Relaxed structures: Pnnm OsP2(101) on Fm-3m LiI(100)

1 cell of OsP2(101) on 2 of LiI(100), with [010] along [001]; the film is strained by +1.7% and +1.3% in the plane and +0.1% along its normal. The learned potential PET-MAD placed the film on the substrate, for up to three pairs of terminations. DFT then relaxed up to 6 Å on each side of the interface, with the rest of the substrate held and the rest of the film rigid, and the same atoms of each slab alone.

The strained slab of Pnnm OsP2(101) alone (18 Os and 36 P atoms), relaxed in r2SCAN+rVV10:
54
Lattice="4.2215 4.2215 0 -4.2215 4.2215 0 0 0 34.56" pbc="T T F"
P 0.73 4.582 6.846
P -0.379 7.692 6.845
Os 1.781 2.545 7.223
Os 1.658 6.642 7.223
P -0.371 1.456 7.404
P -1.477 4.573 7.404
P 1.808 3.487 9.282
P 0.717 6.614 9.283
Os -1.348 1.352 9.668
Os -1.372 5.55 9.668
P -0.32 3.45 10.068
P -3.47 4.522 10.065
P 1.785 5.572 11.785
P -1.376 6.644 11.778
Os -0.315 4.518 12.195
Os 3.906 4.518 12.194
P 0.744 2.39 12.61
P -2.416 3.472 12.601
P 2.837 4.52 14.328
P -0.324 5.593 14.321
Os 0.737 3.466 14.738
Os 0.737 7.688 14.737
P -1.364 2.42 15.144
P -2.425 5.559 15.153
P 0.728 4.541 16.865
P -0.332 7.69 16.872
Os 1.789 2.414 17.281
Os 1.789 6.636 17.28
P -0.312 1.368 17.687
P -1.374 4.508 17.697
P 1.78 3.489 19.408
P 0.72 6.638 19.415
Os -1.381 5.584 19.825
Os 2.841 5.584 19.824
P -0.322 3.456 20.24
P -3.482 4.537 20.23
P 1.772 5.586 21.958
P -1.39 6.658 21.951
Os -0.329 4.532 22.368
Os 3.893 4.532 22.367
P 0.73 2.404 22.783
P -2.43 3.485 22.774
P 2.832 4.52 24.48
P -0.314 5.593 24.479
Os 0.735 3.482 24.874
Os 0.72 7.693 24.875
P -1.366 2.415 25.28
P -2.428 5.568 25.282
P 0.803 4.48 27.198
P -0.269 7.63 27.204
Os 1.798 2.3 27.311
Os -2.31 2.415 27.311
P -0.269 1.376 27.699
P -1.384 4.479 27.696
